Relaxed point defects in Al3In2Cu5O10 (C2/m)

Each is one defect in a periodic cell, named by the atoms that it adds and removes. Nearby atoms may have rearranged, and its site needn't be the most stable one. Unless it was free, the lattice is the bulk crystal's, which may come from another functional.

One Cu vacancy (Al12Cu19In8O40, charge -1), loosely relaxed in r2SCAN:
79
Lattice="-4.3988 -7.5484 5.6953 4.3988 -7.5484 -5.6953 10.5447 0 -0.012" pbc="T T T"
O 5.985 -7.55 -4.703
O 11.245 -7.55 -4.672
Cu 6.175 -10.714 -2.869
Cu 3.519 -9.052 -2.85
Cu 8.793 -9.102 -2.855
Cu 6.173 -7.548 -2.875
Cu 8.789 -5.996 -2.856
Cu 6.171 -4.382 -2.869
Cu 11.409 -10.717 -2.843
Cu 11.409 -7.551 -2.836
Cu 3.518 -6.045 -2.849
Cu 11.406 -4.381 -2.842
O 6 -13.576 -0.997
O 11.23 -13.579 -1.029
O 3.617 -11.861 -1.011
O 8.879 -11.909 -1.005
O 6.254 -10.757 -1.014
O 0.96 -10.718 -0.978
O 8.622 -9.085 -1.012
O 3.353 -9.049 -1.004
O 1.05 -7.548 -0.995
O 6.334 -7.548 -1.039
O 3.353 -6.047 -1.003
O 8.622 -6.011 -1.013
O 0.96 -4.376 -0.978
O 6.253 -4.339 -1.014
O 3.619 -3.235 -1.009
O 8.88 -3.187 -1.006
O 6 -1.52 -0.998
O 11.231 -1.515 -1.03
In 2.654 -13.554 -0.101
In 2.655 -1.543 -0.102
In 7.9 -13.527 0.014
Al 0.003 -12.092 -0.004
Al 5.27 -12.091 -0.002
Al 2.631 -10.552 0.001
Al 7.912 -10.555 -0.015
In 5.282 -9.116 -0.03
Al 2.641 -7.549 0.001
Al 7.94 -7.549 0.011
In 5.282 -5.982 -0.028
Al 2.631 -4.547 0.001
Al 7.911 -4.543 -0.015
Al 0.003 -3.004 -0.005
Al 5.27 -3.006 -0.001
In 7.9 -1.57 0.013
In -0.018 -9.095 0.096
In -0.019 -6.003 0.097
O -0.717 -13.597 1
O 4.559 -13.561 0.996
O 1.676 -11.929 0.973
O 6.927 -11.888 0.998
O 9.563 -10.784 0.997
O 4.3 -10.737 0.988
O 1.949 -9.067 1.014
O 7.181 -9.071 0.982
O 4.246 -7.55 1.003
O 9.488 -7.55 1
O 1.948 -6.035 1.015
O 7.181 -6.028 0.983
O 4.3 -4.362 0.988
O 9.561 -4.315 0.995
O 1.676 -3.172 0.973
O 6.927 -3.21 0.998
O -0.717 -1.503 0.999
O 4.559 -1.539 0.997
Cu -0.876 -10.818 2.847
Cu 4.391 -10.701 2.838
Cu 6.94 -9.096 2.816
Cu 4.388 -7.548 2.841
Cu 6.945 -6 2.818
Cu 4.392 -4.396 2.839
Cu -0.884 -4.279 2.845
Cu 1.834 -9.097 2.863
Cu 1.839 -6.002 2.864
O -0.707 -7.548 4.678
O 4.535 -7.547 4.678
Al 0.84 -7.549 5.668
Al 6.142 -7.549 5.679

One Al vacancy (Al11Cu20In8O40, charge -3), loosely relaxed in r2SCAN:
79
Lattice="-4.3988 -7.5484 5.6953 4.3988 -7.5484 -5.6953 10.5447 0 -0.012" pbc="T T T"
O 6.019 -7.604 -4.672
O 11.258 -7.496 -4.683
O 3.59 -6.425 -4.572
Cu 6.144 -10.706 -2.861
Cu 11.545 -10.664 -2.885
Cu 8.76 -9.027 -2.873
Cu 6.169 -7.569 -2.861
Cu 8.776 -6.014 -2.879
Cu 11.386 -4.374 -2.859
Cu 3.547 -9.073 -2.848
Cu 11.421 -7.545 -2.849
Cu 3.486 -6.192 -2.802
Cu 6.271 -4.309 -2.832
O 8.632 -11.77 -1.096
O 1.247 -10.579 -1.107
O 6.039 -13.57 -0.988
O 3.674 -11.884 -1.013
O 6.186 -10.69 -1.009
O 3.417 -8.974 -0.994
O 8.604 -9.003 -1.033
O 1.027 -7.595 -1.002
O 6.318 -7.495 -1.04
O 3.337 -6.025 -0.971
O 8.634 -6.027 -1.025
O 0.968 -4.398 -0.993
O 6.246 -4.332 -0.992
O 3.618 -3.199 -0.996
O 8.866 -3.208 -0.995
O 11.247 -1.623 -1.014
O 5.994 -1.493 -0.993
In 2.641 -1.532 -0.064
Al 5.274 -15.03 -0.008
In 2.47 -13.426 -0.024
In 8.08 -13.424 0.008
Al 5.273 -12.091 -0.008
Al 2.691 -10.521 0.003
Al 7.856 -10.521 -0.017
In 10.546 -9.366 -0.015
In 5.274 -9.067 -0.01
Al 2.618 -7.55 0.009
Al 7.929 -7.549 -0.025
In 0.002 -6.054 -0.002
In 5.274 -5.957 -0.007
Al 2.631 -4.542 0.003
Al 7.917 -4.541 -0.02
Al 0.002 -3.057 -0.003
Al 5.275 -2.98 -0.009
In 7.907 -1.533 0.05
Al 0.002 -0.059 -0.003
O 4.508 -13.572 0.972
O 6.873 -11.887 0.997
O 4.362 -10.691 0.992
O 1.943 -9.006 1.016
O 7.13 -8.977 0.976
O 9.52 -7.598 0.985
O 4.229 -7.499 1.023
O 1.914 -6.03 1.01
O 7.211 -6.026 0.956
O 9.579 -4.399 0.975
O 4.3 -4.333 0.976
O 1.681 -3.211 0.979
O 6.93 -3.201 0.982
O -0.699 -1.627 0.998
O 4.556 -1.495 0.976
O 1.917 -11.775 1.081
O 9.301 -10.581 1.091
Cu 4.406 -10.705 2.844
Cu 7.001 -9.072 2.83
Cu -0.872 -7.551 2.832
Cu 4.381 -7.573 2.844
Cu 7.062 -6.191 2.786
Cu -0.841 -4.373 2.842
Cu 4.274 -4.304 2.816
Cu -0.998 -10.655 2.871
Cu 1.788 -9.026 2.856
Cu 1.771 -6.015 2.864
O 6.958 -6.42 4.557
O 4.529 -7.602 4.656
O -0.71 -7.495 4.666

One Al vacancy (Al11Cu20In8O40, charge -2, atomic moments summing to 1.1 μB), loosely relaxed in r2SCAN:
79
Lattice="-4.3988 -7.5484 5.6953 4.3988 -7.5484 -5.6953 10.5447 0 -0.012" pbc="T T T"
O 6.017 -7.598 -4.67
O 11.261 -7.499 -4.681
O 3.59 -6.42 -4.574
Cu 6.143 -10.713 -2.859
Cu 11.567 -10.661 -2.881
Cu 8.76 -9.026 -2.871
Cu 6.171 -7.57 -2.862
Cu 11.42 -7.551 -2.851
Cu 8.774 -6.016 -2.88
Cu 11.389 -4.37 -2.86
Cu 3.541 -9.07 -2.849
Cu 3.47 -6.222 -2.805
Cu 6.304 -4.282 -2.831
O 8.631 -11.768 -1.1
O 1.244 -10.594 -1.104
O 6.04 -13.572 -0.989
O 3.674 -11.883 -1.013
O 6.185 -10.689 -1.01
O 3.414 -8.976 -0.997
O 8.606 -9.005 -1.033
O 1.026 -7.601 -1.006
O 6.318 -7.495 -1.044
O 3.337 -6.029 -0.978
O 8.633 -6.027 -1.028
O 0.968 -4.398 -0.996
O 6.25 -4.329 -0.993
O 3.616 -3.2 -1.001
O 8.867 -3.21 -1
O 11.248 -1.622 -1.015
O 5.991 -1.496 -0.997
In 2.641 -1.536 -0.058
Al 5.274 -15.032 -0.008
In 2.473 -13.423 -0.024
In 8.075 -13.423 0.005
Al 5.275 -12.093 -0.009
Al 2.697 -10.518 0.002
Al 7.854 -10.518 -0.015
In 0 -9.363 0
In 5.275 -9.065 -0.01
Al 2.616 -7.548 0.011
Al 7.931 -7.548 -0.027
In 0.001 -6.054 -0.002
In 5.273 -5.956 -0.009
Al 2.628 -4.542 0
Al 7.92 -4.542 -0.016
Al 0.002 -3.057 -0.002
Al 5.273 -2.979 -0.007
In 7.908 -1.532 0.036
Al 10.546 -0.06 -0.017
O 4.508 -13.572 0.973
O 6.874 -11.885 0.998
O 4.363 -10.69 0.995
O 1.943 -9.008 1.015
O 7.13 -8.975 0.979
O 9.52 -7.598 0.99
O 4.229 -7.498 1.024
O 1.915 -6.03 1.01
O 7.209 -6.028 0.96
O 9.579 -4.398 0.98
O 4.299 -4.332 0.978
O 1.679 -3.212 0.984
O 6.935 -3.199 0.989
O -0.703 -1.624 1
O 4.558 -1.495 0.981
O 1.916 -11.767 1.087
O 9.302 -10.583 1.092
Cu 4.41 -10.713 2.842
Cu 7.011 -9.068 2.832
Cu -0.876 -7.553 2.835
Cu 4.379 -7.568 2.842
Cu 7.073 -6.213 2.787
Cu -0.838 -4.372 2.844
Cu 4.248 -4.287 2.816
Cu -1.015 -10.649 2.87
Cu 1.782 -9.024 2.853
Cu 1.77 -6.019 2.863
O 6.958 -6.417 4.556
O 4.53 -7.597 4.65
O -0.712 -7.498 4.667

One In vacancy (Al12Cu20In7O40, charge -3), loosely relaxed in r2SCAN:
79
Lattice="-4.3988 -7.5484 5.6953 4.3988 -7.5484 -5.6953 10.5447 0 -0.012" pbc="T T T"
O 11.271 -7.552 -4.699
O 6.006 -7.545 -4.685
Cu 11.445 -10.711 -2.852
Cu 3.514 -9.073 -2.863
Cu 11.461 -7.57 -2.864
Cu 8.772 -6.037 -2.866
Cu 6.162 -10.743 -2.846
Cu 8.797 -9.054 -2.837
Cu 6.164 -7.542 -2.85
Cu 3.533 -6.028 -2.846
Cu 6.148 -4.353 -2.848
Cu 11.412 -4.388 -2.847
O 1.136 -7.503 -1.078
O 6.008 -13.598 -0.996
O 11.251 -13.613 -1.017
O 3.645 -11.899 -1.015
O 8.889 -11.893 -1.025
O 1.043 -10.827 -1.042
O 6.255 -10.767 -1.004
O 3.386 -9.059 -1.023
O 8.52 -9.038 -1.049
O 6.298 -7.536 -1.019
O 3.384 -6.008 -0.998
O 8.606 -6.033 -1.025
O 0.962 -4.386 -0.981
O 6.252 -4.328 -1.002
O 3.608 -3.187 -0.998
O 8.884 -3.204 -1.01
O 5.979 -1.506 -1.013
O 11.262 -1.527 -1.001
Al 0.002 -15.084 -0.002
Al 5.275 -15.089 -0.008
In 2.616 -13.486 -0.047
In 7.934 -13.484 0.033
Al 5.276 -12.082 -0.007
Al 0.003 -11.921 -0.002
Al 2.517 -10.468 -0.008
Al 8.037 -10.463 -0.01
In 5.275 -9.137 -0.009
Al 2.581 -7.615 0.007
Al 7.967 -7.611 -0.022
In 0 -6.174 0
In 5.273 -5.983 -0.006
Al 2.621 -4.572 -0.011
Al 7.926 -4.571 -0.003
Al 0.002 -3.058 -0.002
Al 5.275 -3 -0.008
In 2.64 -1.567 0.012
In 7.909 -1.567 -0.028
O -0.702 -13.618 1.003
O 4.542 -13.601 0.981
O 1.659 -11.897 1.01
O 6.902 -11.903 1.002
O 4.295 -10.769 0.987
O 9.507 -10.829 1.027
O 7.164 -9.062 1.006
O 2.03 -9.045 1.033
O 4.251 -7.54 1.004
O 1.941 -6.037 1.01
O 7.164 -6.011 0.983
O 9.586 -4.388 0.967
O 4.296 -4.33 0.987
O 1.664 -3.206 0.995
O 6.942 -3.188 0.984
O -0.712 -1.529 0.985
O 4.571 -1.507 0.996
O 9.413 -7.506 1.064
Cu -0.892 -10.71 2.837
Cu 4.389 -10.741 2.83
Cu 1.755 -9.058 2.821
Cu 7.037 -9.074 2.846
Cu -0.914 -7.568 2.85
Cu 4.382 -7.541 2.835
Cu 7.016 -6.027 2.832
Cu -0.87 -4.386 2.833
Cu 4.397 -4.353 2.833
Cu 1.778 -6.038 2.851
O -0.721 -7.55 4.685
O 4.543 -7.542 4.67

One In vacancy (Al12Cu20In7O40, charge -2, atomic moments summing to 1.1 μB), loosely relaxed in r2SCAN:
79
Lattice="-4.3988 -7.5484 5.6953 4.3988 -7.5484 -5.6953 10.5447 0 -0.012" pbc="T T T"
O 11.273 -7.552 -4.695
O 6.006 -7.542 -4.68
Cu 11.448 -10.725 -2.851
Cu 3.514 -9.073 -2.862
Cu 11.47 -7.563 -2.863
Cu 8.77 -6.04 -2.864
Cu 6.158 -10.748 -2.844
Cu 8.808 -9.054 -2.834
Cu 6.163 -7.538 -2.848
Cu 3.526 -6.028 -2.848
Cu 11.413 -4.382 -2.848
Cu 6.152 -4.343 -2.849
O 8.525 -9.039 -1.05
O 1.133 -7.506 -1.081
O 6.005 -13.6 -1
O 11.252 -13.613 -1.016
O 3.644 -11.903 -1.017
O 8.892 -11.89 -1.027
O 1.044 -10.831 -1.047
O 6.257 -10.769 -1.004
O 3.382 -9.059 -1.023
O 6.299 -7.537 -1.021
O 3.382 -6.008 -1.002
O 8.609 -6.036 -1.025
O 0.963 -4.385 -0.985
O 6.252 -4.328 -1.004
O 3.607 -3.187 -1.004
O 8.885 -3.206 -1.013
O 5.977 -1.506 -1.016
O 11.264 -1.526 -1.002
Al 0.002 -15.086 -0.001
Al 5.275 -15.088 -0.008
In 2.616 -13.486 -0.039
In 7.932 -13.484 0.022
Al 5.275 -12.083 -0.007
Al 0.002 -11.924 -0.003
Al 2.519 -10.466 -0.007
Al 8.033 -10.464 -0.011
In 5.275 -9.135 -0.009
Al 2.582 -7.613 0.008
Al 7.966 -7.61 -0.022
In 0.002 -6.17 0
In 5.273 -5.986 -0.006
Al 2.621 -4.571 -0.009
Al 7.929 -4.571 -0.004
Al 0.002 -3.055 -0.002
Al 5.275 -3 -0.008
In 2.637 -1.566 0.018
In 7.912 -1.567 -0.032
O -0.706 -13.616 1.004
O 4.543 -13.602 0.985
O 1.656 -11.89 1.012
O 6.904 -11.904 1.004
O 4.293 -10.769 0.988
O 9.509 -10.827 1.03
O 7.167 -9.062 1.007
O 2.024 -9.042 1.034
O 4.249 -7.539 1.007
O 1.941 -6.039 1.009
O 7.165 -6.008 0.987
O 9.586 -4.386 0.97
O 4.296 -4.327 0.988
O 1.665 -3.208 0.998
O 6.943 -3.187 0.988
O -0.714 -1.529 0.987
O 4.574 -1.507 1
O 9.414 -7.503 1.068
Cu -0.902 -10.729 2.835
Cu 4.391 -10.746 2.829
Cu 1.75 -9.057 2.818
Cu 7.038 -9.073 2.846
Cu -0.923 -7.565 2.849
Cu 4.385 -7.539 2.833
Cu 1.775 -6.038 2.849
Cu 7.02 -6.027 2.834
Cu -0.867 -4.383 2.834
Cu 4.398 -4.348 2.833
O -0.724 -7.554 4.681
O 4.543 -7.542 4.666

One interstitial O atom (Al12Cu20In8O41, charge -2), loosely relaxed in r2SCAN:
81
Lattice="-4.3988 -7.5484 5.6953 4.3988 -7.5484 -5.6953 10.5447 0 -0.012" pbc="T T T"
Al 4.397 -7.567 -5.674
O 11.291 -7.449 -4.783
O 5.985 -7.53 -4.662
Cu 6.162 -10.789 -2.861
Cu 8.811 -9.124 -2.854
Cu 11.457 -7.433 -2.949
Cu 3.448 -6.02 -2.911
Cu 11.467 -4.434 -2.928
Cu 11.365 -10.768 -2.849
Cu 3.543 -9.126 -2.842
Cu 6.16 -7.486 -2.838
Cu 8.728 -6.034 -2.841
Cu 6.164 -4.394 -2.846
O 1.04 -7.56 -1.099
O 0.978 -4.343 -1.056
O 5.765 -13.58 -1.016
O 11.248 -13.59 -1.001
O 3.588 -11.876 -0.994
O 8.995 -11.707 -0.98
O 1.002 -10.75 -0.986
O 6.254 -10.757 -1.01
O 3.331 -9.074 -1.021
O 8.605 -9.013 -1.003
O 6.315 -7.515 -1.012
O 3.372 -6.033 -1.046
O 8.609 -6.031 -1.002
O 6.254 -4.361 -1.002
O 3.603 -3.175 -1.01
O 8.884 -3.199 -0.999
O 0.765 -1.534 -0.974
O 5.998 -1.509 -1.009
In 7.906 -13.527 -0.481
In 5.277 -9.13 -0.059
In 10.54 -9.115 -0.064
In 10.542 -5.983 -0.06
Al 5.254 -15.074 -0.015
In 2.625 -13.524 -0.042
Al -0.017 -12.079 0.032
Al 5.263 -12.114 0.012
Al 7.925 -10.554 0.018
Al 2.629 -10.548 -0.002
Al 2.634 -7.549 -0.041
Al 7.905 -7.545 0.002
Al 2.638 -4.556 -0.036
Al 7.912 -4.54 -0.016
Al 5.277 -2.995 -0.036
Al 10.55 -3.014 -0.035
In 5.254 -5.977 0.069
In 2.637 -1.579 0.056
In 7.914 -1.562 0.069
O 9.757 -13.587 0.923
O 6.965 -11.96 0.916
O 4.235 -7.607 0.937
O 1.884 -6.056 0.893
O 4.31 -4.295 0.937
O 4.498 -13.591 1.03
O 1.653 -11.904 1.007
O 4.296 -10.749 0.985
O 9.591 -10.692 1.038
O 7.183 -9.065 0.987
O 1.905 -9.046 0.973
O 9.512 -7.546 0.983
O 7.202 -6.039 1.003
O 9.573 -4.364 0.966
O 1.659 -3.244 0.981
O 6.936 -3.208 0.984
O -0.666 -1.557 1.035
O 4.584 -1.491 0.985
Cu 4.405 -10.592 2.841
Cu 6.934 -9.057 2.841
Cu 1.774 -9.04 2.832
Cu 4.449 -7.732 2.811
Cu -0.805 -7.482 2.835
Cu 1.569 -6.044 2.781
Cu 7.023 -6.037 2.85
Cu -0.82 -4.442 2.837
Cu 4.451 -4.244 2.826
Cu -0.88 -10.653 2.865
O 3.529 -5.979 3.131
O 4.651 -7.751 4.685
O -0.767 -7.583 4.688

One interstitial O atom (Al12Cu20In8O41, charge -1, atomic moments summing to 1 μB), loosely relaxed in r2SCAN:
81
Lattice="-4.3988 -7.5484 5.6953 4.3988 -7.5484 -5.6953 10.5447 0 -0.012" pbc="T T T"
O 11.291 -7.459 -4.768
O 5.982 -7.532 -4.672
Cu 6.128 -10.757 -2.866
Cu 8.789 -9.067 -2.854
Cu 11.464 -7.443 -2.937
Cu 3.443 -6.023 -2.91
Cu 11.469 -4.431 -2.925
Cu 11.423 -10.768 -2.848
Cu 3.538 -9.11 -2.845
Cu 6.154 -7.496 -2.847
Cu 8.732 -6.03 -2.849
Cu 6.157 -4.389 -2.847
O 1.037 -7.562 -1.088
O 0.974 -4.343 -1.054
O 5.819 -13.582 -1.023
O 11.243 -13.589 -1.01
O 3.597 -11.88 -0.997
O 8.978 -11.706 -0.993
O 0.997 -10.751 -0.991
O 6.255 -10.758 -1.019
O 3.327 -9.073 -1.019
O 8.606 -9.015 -1.008
O 6.309 -7.52 -1.02
O 3.367 -6.036 -1.043
O 8.606 -6.032 -1.009
O 6.247 -4.356 -1
O 3.603 -3.181 -1.007
O 8.874 -3.199 -1
O 5.994 -1.511 -1.002
O 11.297 -1.53 -1.001
In 7.918 -13.528 -0.428
In 5.272 -9.132 -0.072
In 10.54 -5.982 -0.062
Al 5.262 -15.074 -0.014
In 2.626 -13.525 -0.041
Al -0.014 -12.08 0.029
Al 5.269 -12.115 0.008
Al 2.631 -10.551 0.002
Al 7.917 -10.546 0.02
In 10.54 -9.114 -0.05
Al 2.629 -7.55 -0.038
Al 7.9 -7.541 -0.001
In 5.249 -5.977 0.047
Al 2.628 -4.555 -0.037
Al 7.907 -4.547 -0.016
Al 5.27 -2.996 -0.036
Al 10.545 -3.015 -0.037
In 2.634 -1.576 0.04
Al -0.007 -0.018 0.013
In 7.905 -1.57 0.08
O 9.757 -13.587 0.919
O 6.966 -11.953 0.918
O 1.888 -6.054 0.903
O 4.509 -13.591 1.02
O 1.652 -11.904 1.004
O 4.301 -10.747 0.99
O 9.585 -10.702 1.03
O 1.906 -9.051 0.982
O 7.176 -9.061 0.988
O 4.234 -7.608 0.952
O 9.506 -7.543 0.987
O 7.193 -6.042 0.999
O 9.567 -4.364 0.969
O 4.299 -4.299 0.956
O 1.653 -3.234 0.98
O 6.923 -3.219 1
O -0.674 -1.551 1.028
O 4.577 -1.496 0.997
Cu 4.393 -10.649 2.842
Cu 1.75 -9.061 2.838
Cu 6.986 -9.072 2.838
Cu 4.418 -7.721 2.82
Cu -0.821 -7.498 2.836
Cu 1.618 -6.034 2.782
Cu 7.054 -6.04 2.847
Cu -0.836 -4.427 2.838
Cu 4.429 -4.234 2.835
Cu -0.879 -10.674 2.863
O 3.659 -5.956 3.108
O 4.623 -7.749 4.677
O -0.753 -7.577 4.683

One interstitial Cu atom (Al12Cu21In8O40, charge +1), loosely relaxed in r2SCAN:
81
Lattice="-4.3988 -7.5484 5.6953 4.3988 -7.5484 -5.6953 10.5447 0 -0.012" pbc="T T T"
Al 14.928 -7.566 -5.693
O 5.986 -7.581 -4.684
O 11.269 -7.557 -4.686
Cu 10.578 -9.09 -3.344
Cu 6.165 -10.744 -2.856
Cu 3.452 -9.083 -2.855
Cu 8.339 -9.103 -2.859
Cu 6.147 -7.562 -2.856
Cu 11.637 -7.128 -2.856
Cu 11.599 -11.051 -2.846
Cu 8.795 -6.061 -2.848
Cu 3.507 -6.024 -2.845
Cu 6.15 -4.398 -2.84
Cu 11.422 -4.421 -2.85
O 5.976 -13.605 -1.007
O 11.249 -13.619 -1.003
O 3.616 -11.919 -0.992
O 8.892 -11.891 -1.013
O 1.006 -10.823 -0.996
O 6.246 -10.784 -1.004
O 3.327 -9.077 -1.006
O 8.549 -9.077 -1.006
O 1.059 -7.503 -1.02
O 6.299 -7.548 -1.027
O 8.625 -6.067 -1.001
O 3.357 -6.047 -0.997
O 0.968 -4.37 -0.988
O 6.249 -4.368 -0.995
O 3.605 -3.217 -1.021
O 8.885 -3.246 -1.014
O 5.965 -1.525 -0.991
O 11.218 -1.53 -1.014
In 7.91 -13.524 -0.066
In 10.535 -9.136 -0.147
In 2.599 -1.587 -0.072
In 7.92 -1.592 -0.097
In 2.624 -13.545 0.001
Al -0.007 -12.113 0.021
Al 5.261 -12.111 0.005
Al 2.631 -10.57 0.023
Al 7.897 -10.563 0.019
In 5.259 -9.141 -0.044
Al 2.63 -7.567 0.013
Al 7.895 -7.573 0.004
In 5.261 -5.999 0.022
Al 2.626 -4.564 -0.004
Al 7.911 -4.584 -0.027
Al 5.244 -3.043 -0.046
Al 10.532 -3.025 -0.004
In -0.009 -6 0.055
O -0.735 -13.604 1.003
O 4.55 -13.617 0.996
O 1.653 -11.925 1.016
O 6.929 -11.925 0.995
O 4.289 -10.765 0.993
O 9.575 -10.741 0.966
O 1.876 -9.075 0.98
O 7.157 -9.074 1.001
O 4.224 -7.584 1.007
O 9.507 -7.611 0.983
O 7.192 -6.066 1.002
O 1.932 -6.048 1.01
O 9.555 -4.36 1.003
O 4.289 -4.346 0.989
O 1.654 -3.209 0.991
O 6.933 -3.221 0.997
O -0.75 -1.525 0.996
O 4.515 -1.521 1.001
Cu -0.856 -10.702 2.822
Cu 4.4 -10.75 2.835
Cu 1.678 -9.08 2.83
Cu 6.964 -9.076 2.836
Cu -0.865 -7.621 2.823
Cu 4.403 -7.585 2.827
Cu 7.018 -6.112 2.848
Cu 1.744 -6.048 2.845
Cu 4.392 -4.345 2.837
Cu -0.855 -4.398 2.859
O -0.735 -7.561 4.658
O 4.548 -7.552 4.653
Al 0.852 -7.538 5.66

One interstitial Al atom (Al13Cu20In8O40, charge +3), loosely relaxed in r2SCAN:
81
Lattice="-4.3988 -7.5484 5.6953 4.3988 -7.5484 -5.6953 10.5447 0 -0.012" pbc="T T T"
Al 9.666 -7.559 -5.667
Al 4.401 -7.569 -5.649
O 6.023 -7.597 -4.656
O 11.258 -7.544 -4.654
Cu 6.379 -8.002 -2.89
Cu 2.956 -6.048 -2.919
Cu 6.405 -3.977 -2.878
Cu 6.182 -10.718 -2.833
Cu 11.42 -10.735 -2.82
Cu 3.542 -9.064 -2.806
Cu 8.794 -9.09 -2.832
Cu 11.375 -7.539 -2.828
Cu 8.789 -6.032 -2.804
Cu 11.416 -4.388 -2.837
In 5.242 -5.966 -1.952
O 5.961 -13.586 -0.989
O 3.613 -11.878 -0.964
O 8.891 -11.867 -0.965
O 0.974 -10.72 -0.963
O 6.257 -10.738 -0.986
O 3.372 -9.006 -0.963
O 8.626 -9.047 -0.983
O 6.309 -7.564 -1.047
O 1.021 -7.542 -0.992
O 3.316 -6.054 -1.018
O 8.567 -6.039 -0.955
O 0.977 -4.358 -0.976
O 6.272 -4.334 -1.014
O 3.657 -3.28 -0.956
O 8.884 -3.198 -0.977
O 6.001 -1.514 -0.974
O 11.249 -1.522 -0.993
O 0.731 -13.582 -0.912
In 7.884 -13.527 -0.059
In 2.646 -1.6 -0.062
Al -0.003 -12.073 0.041
Al 5.271 -12.084 0.025
Al 2.645 -10.522 -0.004
Al 7.904 -10.542 0.037
In 5.277 -9.096 0.009
Al 7.884 -7.552 0.003
Al 2.641 -7.523 0.012
In -0.015 -5.976 0.035
Al 2.643 -4.582 0.015
Al 7.891 -4.549 0.003
Al 0 -3.016 0.036
Al 5.294 -3.034 0.007
In 2.657 -13.524 0.07
In -0.004 -9.099 0.07
In 7.912 -1.585 0.085
O -0.759 -13.597 1.027
O 4.564 -13.587 1.049
O 6.932 -11.896 1.014
O 1.685 -11.845 1.027
O 4.306 -10.712 1.029
O 9.57 -10.742 1.043
O 1.957 -9.006 1.038
O 7.172 -9.033 1.014
O 9.456 -7.519 1.049
O 7.037 -6.053 1.042
O 1.942 -6.047 1.02
O 4.378 -4.485 1.03
O 9.536 -4.366 1.025
O 1.699 -3.226 1.017
O 6.911 -3.248 1.023
O 4.549 -1.565 1.017
O 4.309 -7.43 1.053
O -0.694 -1.525 1.052
Al 5.284 -5.977 1.271
Cu -0.875 -10.771 2.892
Cu 4.447 -10.658 2.872
Cu 6.992 -9.063 2.859
Cu 1.793 -8.971 2.883
Cu 4.349 -7.697 2.908
Cu -0.907 -7.485 2.883
Cu 1.721 -6.039 2.863
Cu 7.163 -6.032 2.944
Cu -0.907 -4.401 2.885
Cu 4.36 -4.263 2.905
O 4.545 -7.582 4.715
O -0.72 -7.545 4.704

One interstitial Al atom (Al13Cu20In8O40, charge +1), loosely relaxed in r2SCAN:
81
Lattice="-4.3988 -7.5484 5.6953 4.3988 -7.5484 -5.6953 10.5447 0 -0.012" pbc="T T T"
Al 9.667 -7.564 -5.638
O 6.025 -7.604 -4.67
O 11.263 -7.546 -4.646
Cu 6.158 -10.796 -2.797
Cu 11.421 -10.695 -2.805
Cu 8.829 -9.107 -2.801
Cu 3.581 -9.046 -2.788
Cu 11.406 -7.539 -2.816
In 5.293 -6.222 -2.836
Cu 8.756 -6.024 -2.783
Cu 2.818 -5.925 -2.78
Cu 11.409 -4.356 -2.817
Cu 6.464 -8.38 -2.744
Cu 6.34 -3.947 -2.749
O 5.962 -13.58 -0.959
O 3.622 -11.87 -0.95
O 8.884 -11.851 -0.973
O 0.969 -10.693 -0.951
O 6.246 -10.722 -0.952
O 8.603 -9.013 -0.964
O 1.069 -7.517 -0.98
O 0.995 -4.356 -0.958
O 8.861 -3.226 -0.954
O 5.99 -1.537 -0.956
O 11.239 -1.542 -0.975
O 11.255 -13.569 -0.939
O 3.382 -9.017 -0.936
O 6.215 -7.428 -0.871
O 3.494 -6.026 -0.887
O 8.586 -6.034 -0.927
O 6.165 -4.481 -0.864
O 3.633 -3.241 -0.928
In 2.648 -13.516 0.032
In 7.891 -13.519 -0.038
Al -0.009 -12.051 0.032
Al 2.648 -10.509 0.025
Al 7.908 -10.528 0.041
In -0.009 -5.967 0.038
In 2.643 -1.601 -0.019
In 7.912 -1.576 0.047
Al -0.007 -0.021 0.017
Al 5.265 -12.078 0.055
In 0.003 -9.072 0.079
In 5.274 -9.064 0.102
Al 2.697 -7.496 0.056
Al 7.849 -7.504 0.069
Al 2.698 -4.588 0.075
Al 7.853 -4.569 0.07
Al 5.28 -3.073 0.069
Al -0.006 -3.023 0.057
Al 5.288 -5.97 0.151
O -0.779 -13.574 1.023
O 6.931 -11.889 1.03
O 1.69 -11.822 1.031
O 9.573 -10.724 1.042
O 7.204 -9.054 1.049
O 4.346 -7.357 1.038
O 1.913 -6.043 1.047
O 6.991 -6.021 1.04
O 4.41 -4.527 1.023
O 9.545 -4.36 1.046
O 6.939 -3.192 1.046
O 4.562 -1.563 1.048
O 4.552 -13.587 1.061
O 4.307 -10.719 1.053
O 1.961 -8.987 1.055
O 9.466 -7.51 1.065
O 1.689 -3.244 1.051
O -0.706 -1.517 1.05
Cu -0.871 -10.763 2.909
Cu 4.405 -10.716 2.899
Cu 7.014 -9.074 2.885
Cu 1.774 -8.981 2.899
Cu -0.868 -7.511 2.898
Cu 4.454 -7.457 2.869
Cu 1.716 -6.046 2.89
Cu 6.923 -6.006 2.898
Cu -0.881 -4.376 2.901
Cu 4.462 -4.437 2.876
O -0.704 -7.553 4.723
O 4.545 -7.569 4.697
